Relaxed point defects in HgCd5S12Li12 (P-42m)

Each is one defect in a periodic cell, named by the atoms that it adds and removes. Nearby atoms may have rearranged, and its site needn't be the most stable one. Unless it was free, the lattice is the bulk crystal's, which may come from another functional.

Li in place of one S atom (Cd20Hg4Li49S47, charge +1), loosely relaxed in r2SCAN+rVV10:
120
Lattice="11.4426 0 0 0 11.4426 0 0 0 17.602" pbc="T T T"
Cd 8.675 8.675 0.038
Hg 0.744 0.738 0.64
S 9.999 4.31 1.433
S 4.308 10.002 1.434
S 7.146 1.486 1.476
S 4.193 4.193 1.482
S 1.487 7.146 1.477
S 7.181 7.184 1.483
S 10.164 10.164 1.523
Cd 11.334 8.393 2.921
Cd 8.392 11.333 2.92
Cd 2.972 11.399 2.944
Cd 5.712 2.872 2.996
Cd 11.386 2.982 2.954
Cd 2.873 5.713 2.996
Cd 8.545 5.692 2.988
Cd 5.689 8.547 2.988
Li 11.338 11.341 3.212
S 10.061 1.373 4.513
S 1.372 10.062 4.512
S 4.233 1.43 4.558
S 1.431 4.234 4.56
S 7.148 4.264 4.591
S 4.264 7.148 4.592
S 9.986 7.109 4.609
S 7.109 9.985 4.609
Li 8.592 2.831 5.87
Li 2.852 2.851 5.912
Li 5.714 5.714 5.878
Li 11.438 5.687 5.879
Li 2.831 8.592 5.869
Li 8.554 8.553 5.892
Li 5.686 11.437 5.877
Li 2.841 0.016 6.034
Li 0.018 2.84 6.036
Li 5.722 2.864 6.026
Li 2.864 5.723 6.027
Li 8.559 5.688 6.041
Li 5.688 8.558 6.041
Li 11.392 8.551 6.019
Li 8.549 11.391 6.02
Li 11.441 11.441 6.031
S 7.151 1.418 7.336
S 1.418 7.152 7.337
S 1.427 1.426 7.393
S 4.28 4.28 7.356
S 10.014 4.265 7.35
S 7.142 7.142 7.367
S 4.265 10.014 7.35
S 10.006 10.006 7.368
Li 8.576 0.002 8.802
Li 2.865 2.864 8.818
Li 5.723 2.855 8.791
Li 8.578 2.853 8.789
Li 11.437 2.865 8.811
Li 2.855 5.723 8.792
Li 5.716 5.716 8.791
Li 8.583 5.715 8.796
Li 11.438 5.72 8.795
Li 0.001 8.576 8.802
Li 2.854 8.579 8.789
Li 5.715 8.583 8.796
Li 8.574 8.574 8.808
Li 2.865 11.437 8.811
Li 5.719 11.438 8.795
Li 11.438 11.438 8.843
S 4.306 1.429 10.209
S 10.005 1.435 10.207
S 1.429 4.306 10.209
S 7.154 4.285 10.196
S 10.016 7.149 10.206
S 4.285 7.154 10.196
S 1.435 10.005 10.207
S 7.149 10.016 10.206
Li 8.584 5.715 11.549
Li 5.715 8.585 11.549
Li 2.869 0.004 11.559
Li 8.584 0.002 11.571
Li 0.004 2.869 11.559
Li 5.741 2.856 11.557
Li 2.856 5.741 11.557
Li 0.002 8.584 11.571
Li 0.006 0.006 11.704
Li 5.737 0.004 11.74
Li 2.866 2.866 11.709
Li 8.584 2.862 11.716
Li 0.004 5.737 11.739
Li 5.724 5.724 11.691
Li 2.862 8.584 11.717
Li 8.586 8.586 11.715
S 1.434 1.434 12.968
S 7.187 1.427 13.035
S 4.299 4.299 12.973
S 10.013 4.291 13
S 1.426 7.185 13.034
S 7.151 7.151 12.978
S 4.291 10.013 13
S 10.025 10.025 12.981
Cd 8.72 0.062 14.637
Cd 11.372 2.783 14.582
Cd 5.715 2.873 14.567
Cd 2.873 5.714 14.567
Cd 8.591 5.746 14.572
Cd 5.747 8.592 14.572
Cd 0.061 8.718 14.635
Cd 2.782 11.372 14.581
S 4.226 1.447 16.055
S 1.447 4.226 16.057
S 7.182 4.274 16.084
S 4.274 7.181 16.083
S 10.002 7.229 16.064
S 7.23 10.002 16.065
S 10.219 1.308 16.263
S 1.308 10.217 16.26
Hg 5.766 0.045 17.473
Cd 8.655 2.786 17.478
Hg 0.047 5.767 17.473
Cd 2.787 8.655 17.477
Cd 2.761 2.759 17.599
Hg 5.699 5.698 17.581

Li in place of one S atom (Cd20Hg4Li49S47, charge +3), loosely relaxed in r2SCAN+rVV10:
120
Lattice="11.4426 0 0 0 11.4426 0 0 0 17.602" pbc="T T T"
Cd 8.507 2.906 0.023
Cd 2.903 8.506 0.025
Cd 8.642 8.641 0.031
S 9.985 4.394 1.415
S 4.396 9.987 1.409
S 7.1 1.472 1.52
S 1.468 7.105 1.52
S 7.204 7.204 1.486
S 4.333 4.333 1.559
S 10.148 10.149 1.577
Cd 8.51 5.757 3.025
Cd 11.411 8.396 2.997
Cd 5.753 8.513 3.026
Cd 8.393 11.412 3
Cd 5.719 2.884 3.069
Cd 2.882 5.725 3.067
Li 11.421 11.423 3.199
Cd 11.022 3.419 3.343
Cd 3.417 11.028 3.343
S 10.078 1.39 4.535
S 1.387 10.081 4.536
S 7.196 4.27 4.616
S 10.01 7.116 4.624
S 4.27 7.197 4.617
S 7.116 10.011 4.623
S 4.285 1.466 4.657
S 1.465 4.285 4.657
Li 8.606 2.837 5.945
Li 5.733 5.734 5.893
Li 2.836 8.607 5.944
Li 8.571 8.572 5.911
Li 5.734 0.026 5.965
Li 2.867 2.868 5.988
Li 0.026 5.734 5.966
Li 0.023 0.025 6.072
Li 2.855 0.069 6.143
Li 0.068 2.855 6.143
Li 5.768 2.885 6.088
Li 8.578 5.702 6.074
Li 2.885 5.768 6.087
Li 5.702 8.578 6.074
Li 11.41 8.561 6.063
Li 8.561 11.41 6.063
S 1.438 1.439 7.432
S 7.18 1.434 7.371
S 4.301 4.301 7.364
S 10.032 4.279 7.361
S 1.433 7.181 7.371
S 7.158 7.158 7.359
S 4.278 10.032 7.361
S 10.024 10.024 7.362
Li 2.874 0.003 8.835
Li 5.733 0.009 8.807
Li 8.595 0.01 8.8
Li 0.003 2.875 8.835
Li 2.881 2.881 8.83
Li 5.734 2.871 8.8
Li 8.592 2.869 8.811
Li 0.01 5.733 8.807
Li 2.872 5.735 8.8
Li 5.733 5.733 8.791
Li 8.588 5.731 8.795
Li 0.01 8.595 8.8
Li 2.869 8.592 8.811
Li 5.731 8.589 8.794
Li 8.585 8.585 8.794
Li 0.004 0.004 8.854
S 4.303 1.439 10.2
S 10.021 1.443 10.208
S 1.439 4.303 10.2
S 7.163 4.304 10.19
S 4.304 7.163 10.19
S 10.019 7.163 10.188
S 1.442 10.021 10.208
S 7.163 10.02 10.188
Li 2.88 0.003 11.522
Li 8.592 0.008 11.502
Li 0.004 2.879 11.522
Li 5.726 2.879 11.504
Li 2.88 5.726 11.504
Li 8.586 5.74 11.517
Li 0.007 8.592 11.503
Li 5.74 8.586 11.517
Li 0.009 0.01 11.686
Li 5.729 0.004 11.669
Li 2.87 2.869 11.689
Li 8.591 2.883 11.679
Li 0.004 5.729 11.669
Li 5.733 5.733 11.68
Li 2.884 8.592 11.679
Li 8.594 8.594 11.681
S 7.154 1.443 12.928
S 1.443 7.155 12.927
S 1.434 1.434 12.965
S 4.3 4.299 12.962
S 10.017 4.316 12.969
S 7.163 7.164 12.963
S 4.316 10.017 12.97
S 10.03 10.031 12.967
Cd 8.538 0.006 14.467
Cd 5.745 2.856 14.486
Cd 11.436 2.859 14.484
Cd 2.856 5.744 14.485
Cd 8.574 5.735 14.53
Cd 0.007 8.539 14.467
Cd 5.733 8.573 14.529
Cd 2.863 11.438 14.483
S 4.277 1.423 16.032
S 9.895 1.542 16.036
S 1.421 4.274 16.031
S 7.158 4.271 16.043
S 4.269 7.159 16.041
S 1.545 9.897 16.036
S 9.971 7.234 16.054
S 7.233 9.971 16.05
Hg 11.177 11.181 17.011
Cd 3.249 3.246 17.278
Hg 5.842 0.052 17.44
Hg 0.052 5.843 17.443
Hg 5.797 5.798 17.509

Li in place of one S atom (Cd20Hg4Li49S47, charge -1), relaxed in r2SCAN+rVV10:
120
Lattice="11.4426 0 0 0 11.4426 0 0 0 17.602" pbc="T T T"
Cd 8.722 2.795 0.002
Hg 11.386 5.603 0.008
Hg 5.746 5.742 0.047
Cd 2.797 8.72 0.002
Hg 5.599 11.391 0.009
Cd 8.709 8.713 0.111
S 7.125 1.457 1.466
S 4.201 4.206 1.455
S 1.452 7.129 1.464
S 10.205 10.209 1.508
S 10.223 4.06 1.648
S 7.211 7.206 1.569
S 4.061 10.219 1.648
Cd 2.551 0.583 2.905
Cd 0.586 2.548 2.908
Cd 11.382 8.458 2.939
Cd 8.455 11.387 2.941
Cd 5.7 2.847 2.997
Cd 8.667 5.603 2.954
Cd 2.842 5.708 2.995
Cd 5.609 8.664 2.953
Li 11.344 11.346 3.27
S 9.99 1.341 4.589
S 4.344 1.447 4.642
S 1.447 4.345 4.642
S 7.152 4.28 4.569
S 9.983 7.116 4.594
S 4.28 7.153 4.569
S 1.339 9.99 4.588
S 7.116 9.984 4.595
Li 8.584 2.819 5.838
Li 5.721 5.721 5.845
Li 2.818 8.584 5.837
Li 11.431 2.849 5.936
Li 2.886 2.886 5.88
Li 11.432 5.723 5.887
Li 8.555 8.555 5.865
Li 2.847 11.432 5.937
Li 5.722 11.433 5.887
Li 5.734 2.865 6.025
Li 2.866 5.734 6.025
Li 8.563 5.695 6.003
Li 5.694 8.564 6.003
Li 11.409 8.57 6.01
Li 8.571 11.409 6.011
Li 11.41 11.411 6.012
S 1.429 1.43 7.356
S 7.157 1.422 7.378
S 4.306 4.306 7.38
S 10.007 4.276 7.353
S 7.143 7.143 7.363
S 1.422 7.157 7.378
S 4.275 10.008 7.354
S 9.986 9.986 7.402
Li 0 0.001 8.813
Li 2.858 0.006 8.764
Li 5.714 -0.001 8.782
Li 0.005 2.859 8.763
Li 2.864 2.864 8.783
Li 5.727 2.863 8.785
Li 8.588 2.855 8.774
Li -0.001 5.714 8.782
Li 2.862 5.728 8.785
Li 5.725 5.725 8.78
Li 8.586 5.715 8.776
Li 2.855 8.588 8.774
Li 5.714 8.586 8.776
Li 8.569 8.569 8.794
Li 11.44 8.578 8.793
Li 8.578 11.441 8.793
S 4.293 1.438 10.199
S 10.022 1.434 10.2
S 1.438 4.293 10.199
S 7.159 4.296 10.194
S 10.009 7.146 10.2
S 4.296 7.159 10.194
S 1.434 10.023 10.2
S 7.145 10.01 10.2
Li 5.73 2.869 11.544
Li 2.869 5.73 11.544
Li 8.597 11.436 11.55
Li 2.863 0.016 11.556
Li 0.016 2.863 11.556
Li 8.585 5.721 11.555
Li 5.721 8.585 11.555
Li 11.436 8.597 11.55
Li 0.003 0.003 11.73
Li 5.726 0.005 11.699
Li 2.877 2.877 11.731
Li 8.601 2.869 11.685
Li 0.005 5.726 11.7
Li 5.734 5.734 11.686
Li 2.868 8.601 11.685
Li 8.578 8.579 11.703
S 7.178 1.434 12.942
S 1.433 7.178 12.942
S 1.439 1.439 12.979
S 4.328 4.328 12.993
S 10.004 4.313 12.975
S 7.153 7.153 12.993
S 4.313 10.005 12.974
S 9.997 9.998 12.98
Cd 8.575 0.01 14.594
Cd 11.394 2.831 14.589
Cd 5.857 2.934 14.554
Cd 8.61 5.756 14.599
Cd 2.933 5.855 14.554
Cd 0.013 8.578 14.595
Cd 5.755 8.609 14.6
Cd 2.833 11.395 14.589
S 4.387 1.441 15.935
S 1.435 4.389 15.934
S 10.062 1.347 16.083
S 10.005 7.181 16.146
S 7.178 10.008 16.145
S 1.352 10.061 16.085
S 7.24 4.304 16.155
S 4.305 7.236 16.156
Cd 2.855 2.859 17.373
Hg 0.942 0.94 17.587

Li in place of one S atom (Cd20Hg4Li49S47, charge +2, atomic moments summing to 0.5 μB), relaxed in r2SCAN+rVV10:
120
Lattice="11.4426 0 0 0 11.4426 0 0 0 17.602" pbc="T T T"
Cd 8.675 8.675 0.003
Hg 0.388 0.389 0.238
S 9.972 4.381 1.387
S 4.381 9.971 1.388
S 7.156 1.497 1.497
S 4.267 4.266 1.527
S 1.498 7.154 1.497
S 7.199 7.199 1.471
S 10.097 10.096 1.587
Cd 5.725 2.874 3.03
Cd 2.876 5.723 3.03
Cd 8.522 5.728 3.001
Cd 11.368 8.382 2.971
Cd 5.728 8.521 3.001
Cd 8.383 11.366 2.971
Li 11.422 11.422 3.111
Cd 11.132 3.274 3.189
Cd 3.274 11.132 3.189
S 10.077 1.376 4.509
S 1.376 10.077 4.509
S 4.269 1.451 4.613
S 1.451 4.269 4.612
S 7.175 4.268 4.598
S 9.995 7.095 4.625
S 4.268 7.175 4.599
S 7.095 9.995 4.625
Li 5.709 0.013 5.937
Li 8.605 2.829 5.902
Li 2.861 2.862 5.949
Li 0.013 5.71 5.937
Li 5.725 5.725 5.882
Li 2.828 8.605 5.903
Li 8.56 8.56 5.898
Li 0.011 0.012 6.03
Li 11.399 8.554 6.04
Li 8.554 11.399 6.04
Li 2.843 0.044 6.095
Li 0.044 2.843 6.094
Li 5.753 2.878 6.057
Li 8.569 5.689 6.061
Li 2.878 5.753 6.057
Li 5.689 8.568 6.061
S 1.434 1.434 7.409
S 7.17 1.427 7.353
S 4.293 4.293 7.357
S 10.025 4.269 7.357
S 7.149 7.149 7.361
S 1.427 7.171 7.353
S 4.269 10.025 7.357
S 10.017 10.017 7.358
Li 0.002 0.002 8.84
Li 2.871 0.003 8.823
Li 5.728 0.005 8.801
Li 8.59 0.008 8.798
Li 0.002 2.872 8.823
Li 2.876 2.877 8.821
Li 5.732 2.867 8.793
Li 8.589 2.862 8.799
Li 0.004 5.729 8.801
Li 2.866 5.733 8.793
Li 5.726 5.727 8.789
Li 8.588 5.724 8.793
Li 0.007 8.591 8.798
Li 2.861 8.59 8.799
Li 5.724 8.588 8.793
Li 8.581 8.582 8.793
S 4.308 1.439 10.2
S 10.018 1.441 10.202
S 1.438 4.309 10.2
S 7.161 4.296 10.188
S 4.295 7.162 10.189
S 10.019 7.159 10.188
S 1.44 10.019 10.202
S 7.157 10.02 10.189
Li 2.877 0.011 11.537
Li 8.591 0.006 11.531
Li 0.009 2.878 11.537
Li 5.74 2.868 11.528
Li 2.867 5.741 11.528
Li 8.587 5.731 11.528
Li 0.005 8.593 11.531
Li 5.729 8.589 11.528
Li 0.014 0.016 11.693
Li 5.74 0.007 11.7
Li 2.872 2.874 11.694
Li 8.593 2.874 11.691
Li 0.006 5.742 11.701
Li 5.73 5.731 11.68
Li 2.872 8.595 11.691
Li 8.589 8.59 11.687
S 1.442 1.443 12.966
S 7.184 1.431 12.983
S 4.302 4.303 12.964
S 10.017 4.307 12.975
S 1.43 7.186 12.983
S 7.157 7.159 12.963
S 4.306 10.018 12.976
S 10.026 10.028 12.952
Cd 8.656 0.022 14.549
Cd 11.391 2.816 14.521
Cd 5.737 2.865 14.508
Cd 2.864 5.738 14.509
Cd 8.579 5.733 14.536
Cd 5.731 8.58 14.537
Cd 0.021 8.657 14.549
Cd 2.814 11.392 14.521
S 4.289 1.392 16.013
S 1.391 4.29 16.014
S 9.995 7.216 16.032
S 7.216 9.995 16.032
S 10.1 1.387 16.137
S 7.156 4.279 16.052
S 4.279 7.156 16.053
S 1.387 10.1 16.138
Cd 3.064 3.065 17.339
Hg 5.852 0.061 17.476
Cd 8.607 2.836 17.503
Hg 0.061 5.853 17.477
Cd 2.837 8.606 17.504
Hg 5.753 5.753 17.556

Li in place of one Hg atom (Cd20Hg3Li49S48, charge -1), relaxed in r2SCAN+rVV10:
120
Lattice="11.4426 0 0 0 11.4426 0 0 0 17.602" pbc="T T T"
Li 0.001 0.001 0.013
Cd 2.803 2.802 0.038
Cd 8.638 8.64 0.039
S 1.349 1.35 1.465
S 7.177 1.441 1.53
S 4.27 4.274 1.521
S 9.998 4.266 1.531
S 1.446 7.171 1.532
S 7.172 7.17 1.521
S 4.268 10.001 1.529
S 10.092 10.091 1.46
Cd 2.816 0.039 2.991
Cd 0.039 2.816 2.991
Cd 5.727 2.85 3.017
Cd 2.853 5.725 3.018
Cd 8.588 5.719 3.017
Cd 5.719 8.588 3.017
Cd 11.405 8.623 2.991
Cd 8.622 11.405 2.991
S 4.289 1.428 4.622
S 10.009 1.433 4.623
S 1.428 4.289 4.621
S 7.148 4.294 4.623
S 4.294 7.147 4.623
S 10.014 7.153 4.621
S 1.433 10.009 4.623
S 7.153 10.014 4.621
Li 0 0 5.887
Li 5.721 -0.001 5.89
Li 2.859 2.859 5.892
Li 8.582 2.861 5.889
Li 0 5.721 5.89
Li 5.721 5.721 5.898
Li 2.861 8.581 5.889
Li 8.583 8.583 5.891
Li 8.585 0.005 6.024
Li 5.718 2.858 6.031
Li 11.437 2.857 6.024
Li 2.858 5.717 6.032
Li 8.584 5.725 6.032
Li 0.005 8.585 6.024
Li 5.725 8.583 6.031
Li 2.858 11.437 6.024
S 1.431 1.431 7.389
S 7.151 1.431 7.389
S 4.291 4.291 7.39
S 10.012 4.292 7.388
S 1.431 7.15 7.388
S 7.151 7.151 7.391
S 4.292 10.011 7.388
S 10.011 10.011 7.388
Li 0 -0.001 8.797
Li 2.861 0 8.798
Li 5.722 -0.001 8.797
Li 8.582 0 8.798
Li 0 2.861 8.798
Li 2.861 2.86 8.799
Li 5.722 2.86 8.799
Li 8.583 2.859 8.796
Li 0 5.721 8.797
Li 2.86 5.721 8.799
Li 5.721 5.721 8.798
Li 8.583 5.721 8.799
Li 0 8.582 8.798
Li 2.86 8.582 8.796
Li 5.721 8.582 8.799
Li 8.582 8.582 8.799
S 4.293 1.431 10.211
S 10.012 1.431 10.21
S 1.431 4.293 10.211
S 7.152 4.29 10.21
S 10.012 7.149 10.211
S 4.291 7.152 10.21
S 1.431 10.011 10.21
S 7.15 10.011 10.211
Li 2.858 0.005 11.566
Li 0.006 2.857 11.566
Li 5.727 2.857 11.56
Li 2.858 5.727 11.56
Li 8.585 5.716 11.56
Li 5.716 8.585 11.561
Li 11.437 8.585 11.566
Li 8.585 11.436 11.566
Li 0 0 11.713
Li 5.722 0 11.714
Li 2.863 2.863 11.712
Li 8.585 2.858 11.711
Li 0 5.721 11.714
Li 5.721 5.721 11.702
Li 2.859 8.584 11.711
Li 8.58 8.58 11.712
S 1.435 1.434 12.973
S 7.156 1.427 12.982
S 4.297 4.296 12.977
S 10.015 4.287 12.982
S 7.147 7.146 12.978
S 1.428 7.156 12.982
S 4.287 10.015 12.983
S 10.009 10.008 12.974
Cd 8.633 0.041 14.61
Cd 11.402 2.808 14.609
Cd 5.725 2.857 14.579
Cd 2.859 5.724 14.578
Cd 8.584 5.719 14.578
Cd 0.041 8.634 14.609
Cd 5.72 8.585 14.579
Cd 2.809 11.402 14.608
S 4.263 1.445 16.068
S 1.448 4.266 16.067
S 7.192 4.255 16.093
S 4.254 7.187 16.09
S 9.993 7.178 16.068
S 7.179 9.996 16.07
S 1.346 10.098 16.15
S 10.096 1.346 16.152
Hg 5.723 0.001 17.592
Cd 8.65 2.789 17.567
Hg 0 5.721 17.593
Hg 5.723 5.722 17.587
Cd 2.791 8.65 17.566

Li in place of one Cd atom (Cd19Hg4Li49S48, charge -1), loosely relaxed in r2SCAN+rVV10:
120
Lattice="11.4426 0 0 0 11.4426 0 0 0 17.602" pbc="T T T"
Hg 0.104 0.104 0.045
Li 2.858 2.862 0.03
Cd 8.581 2.862 0.008
Hg 5.619 5.619 0.045
Cd 2.861 8.582 0.009
Cd 8.582 8.584 0.009
S 7.148 1.428 1.53
S 1.527 1.531 1.499
S 4.19 4.188 1.501
S 10.017 4.292 1.528
S 1.425 7.149 1.529
S 7.142 7.146 1.509
S 4.291 10.017 1.529
S 10.024 10.024 1.508
Cd 2.832 0.029 3
Cd 0.027 2.834 3
Cd 5.693 2.887 3.001
Cd 2.887 5.693 3
Cd 8.58 5.724 3.016
Cd 5.722 8.583 3.016
Cd 11.439 8.584 3.015
Cd 8.584 11.439 3.014
S 4.295 1.425 4.63
S 10.011 1.43 4.623
S 1.425 4.295 4.631
S 7.152 4.291 4.625
S 4.291 7.153 4.625
S 10.01 7.154 4.627
S 1.43 10.011 4.623
S 7.154 10.01 4.627
Li 0 0 5.893
Li 5.722 -0.001 5.895
Li 2.86 2.86 5.889
Li 8.582 2.86 5.893
Li 5.72 5.721 5.894
Li 11.441 5.722 5.896
Li 2.86 8.582 5.893
Li 8.582 8.582 5.898
Li 2.864 0.001 6.029
Li 8.584 0.002 6.033
Li 0.001 2.864 6.029
Li 5.719 2.856 6.029
Li 2.856 5.719 6.029
Li 8.58 5.719 6.034
Li 0.002 8.585 6.033
Li 5.719 8.58 6.034
S 1.429 1.429 7.391
S 7.152 1.43 7.392
S 4.292 4.292 7.391
S 10.011 4.291 7.392
S 1.43 7.153 7.392
S 7.152 7.152 7.392
S 4.291 10.011 7.392
S 10.012 10.012 7.392
Li 0 0 8.799
Li 2.86 0 8.8
Li 5.72 0.001 8.799
Li 8.581 0.001 8.8
Li -0.001 2.861 8.8
Li 2.86 2.861 8.799
Li 5.721 2.861 8.8
Li 8.581 2.861 8.8
Li 0 5.721 8.799
Li 2.861 5.722 8.8
Li 5.721 5.721 8.799
Li 8.582 5.721 8.8
Li 0 8.582 8.8
Li 2.86 8.582 8.8
Li 5.72 8.582 8.8
Li 8.582 8.582 8.799
S 4.291 1.43 10.212
S 10.009 1.431 10.212
S 1.429 4.292 10.212
S 7.153 4.292 10.212
S 4.291 7.154 10.212
S 10.011 7.152 10.211
S 1.429 10.011 10.212
S 7.151 10.013 10.212
Li 2.855 0.002 11.565
Li 8.577 0.003 11.562
Li 0.001 2.857 11.565
Li 5.718 2.865 11.565
Li 2.864 5.72 11.565
Li 8.585 5.72 11.562
Li 0.002 8.578 11.562
Li 5.718 8.586 11.562
Li 5.719 0.002 11.711
Li 2.86 2.861 11.715
Li 8.581 2.861 11.715
Li 0.001 5.72 11.711
Li 5.722 5.724 11.709
Li 2.86 8.582 11.715
Li 8.581 8.582 11.707
Li 11.44 11.441 11.709
S 1.423 1.425 12.972
S 7.148 1.431 12.982
S 4.296 4.298 12.973
S 10.013 4.292 12.982
S 1.43 7.15 12.982
S 7.153 7.155 12.979
S 4.29 10.015 12.982
S 10.009 10.01 12.978
Cd 2.887 0.034 14.602
Cd 5.689 2.837 14.602
Cd 0.031 2.887 14.602
Cd 2.833 5.689 14.603
Cd 8.584 5.725 14.587
Cd 5.722 8.584 14.586
Cd 11.44 8.581 14.586
Cd 8.576 11.439 14.587
S 10.005 1.442 16.08
S 4.166 1.558 16.114
S 1.549 4.166 16.115
S 7.161 4.28 16.076
S 4.279 7.162 16.076
S 10.009 7.155 16.103
S 1.441 10.006 16.08
S 7.149 10.009 16.105
Hg 5.615 0.106 17.522
Hg 0.101 5.62 17.521

Hg in place of one S atom (Cd20Hg5Li48S47, charge +2), loosely relaxed in r2SCAN+rVV10:
120
Lattice="11.4426 0 0 0 11.4426 0 0 0 17.602" pbc="T T T"
Cd 8.529 2.869 0.003
Cd 2.868 8.528 0.003
Cd 8.565 8.564 0.014
S 9.988 4.333 1.444
S 4.334 9.989 1.445
Hg 1.409 1.409 1.536
S 7.162 1.447 1.549
S 1.447 7.162 1.55
S 7.152 7.152 1.522
S 4.279 4.281 1.569
S 10.011 10.01 1.565
Cd 8.557 5.739 3.042
Cd 5.739 8.556 3.043
Cd 8.552 0.007 3.062
Cd 5.737 2.859 3.062
Cd 2.859 5.738 3.062
Cd 0.005 8.551 3.062
Cd 11.119 3.195 3.274
Cd 3.196 11.122 3.274
S 4.273 1.449 4.64
S 10.034 1.411 4.631
S 1.449 4.274 4.64
S 7.172 4.281 4.623
S 10.019 7.133 4.621
S 4.28 7.172 4.623
S 1.411 10.035 4.631
S 7.132 10.02 4.62
Li 5.72 0.01 5.943
Li 8.585 2.849 5.942
Li 0.009 5.721 5.944
Li 5.727 5.728 5.904
Li 2.849 8.586 5.942
Li 8.575 8.575 5.904
Li 0.007 0.008 5.963
Li 2.853 2.854 5.965
Li 2.841 0.022 6.134
Li 0.021 2.842 6.133
Li 5.746 2.879 6.08
Li 2.879 5.748 6.081
Li 8.584 5.717 6.07
Li 5.716 8.585 6.07
Li 11.423 8.558 6.078
Li 8.557 11.423 6.078
S 1.429 1.43 7.423
S 7.152 1.43 7.389
S 4.289 4.29 7.379
S 10.017 4.286 7.386
S 1.429 7.153 7.389
S 7.151 7.152 7.376
S 4.285 10.018 7.386
S 10.013 10.014 7.377
Li 5.722 -0.001 8.811
Li 8.582 -0.001 8.806
Li 2.865 2.865 8.823
Li 5.72 2.861 8.807
Li 8.58 2.861 8.811
Li 11.438 2.864 8.829
Li 2.86 5.721 8.807
Li 5.723 5.723 8.798
Li 8.579 5.723 8.803
Li 11.441 5.722 8.811
Li 2.861 8.581 8.811
Li 5.722 8.58 8.803
Li 8.579 8.58 8.799
Li 11.441 8.583 8.807
Li 2.863 11.439 8.83
Li 11.437 11.437 8.822
S 4.291 1.43 10.215
S 10.009 1.43 10.214
S 1.429 4.292 10.215
S 7.149 4.292 10.208
S 4.291 7.15 10.208
S 10.009 7.152 10.208
S 1.429 10.01 10.214
S 7.152 10.01 10.208
Li 5.718 2.864 11.525
Li 11.435 2.866 11.531
Li 2.864 5.718 11.526
Li 8.575 5.726 11.532
Li 5.725 8.577 11.532
Li 11.438 8.583 11.524
Li 2.865 11.435 11.531
Li 8.583 11.439 11.523
Li 11.441 -0.001 11.689
Li 2.859 2.86 11.693
Li 8.58 2.864 11.689
Li 5.719 5.72 11.693
Li 11.435 5.719 11.688
Li 2.864 8.581 11.689
Li 8.582 8.582 11.695
Li 5.719 11.436 11.688
S 1.426 1.428 12.969
S 7.149 1.428 12.959
S 4.286 4.285 12.979
S 10.007 4.292 12.98
S 1.428 7.148 12.959
S 7.149 7.15 12.976
S 4.292 10.008 12.98
S 10.018 10.019 12.979
Cd 2.854 0.002 14.511
Cd 0.001 2.854 14.51
Cd 5.73 2.851 14.521
Cd 2.85 5.729 14.521
Cd 8.565 5.713 14.545
Cd 5.712 8.565 14.545
Cd 11.437 8.553 14.513
Cd 8.554 11.438 14.513
S 4.286 1.401 16.063
S 9.953 1.498 16.055
S 1.398 4.287 16.062
S 7.15 4.262 16.069
S 4.263 7.148 16.069
S 9.973 7.191 16.058
S 1.497 9.955 16.056
S 7.193 9.971 16.058
Hg 11.112 11.111 17.244
Cd 3.144 3.14 17.339
Hg 5.839 0.027 17.541
Hg 0.026 5.838 17.542
Hg 5.743 5.741 17.564
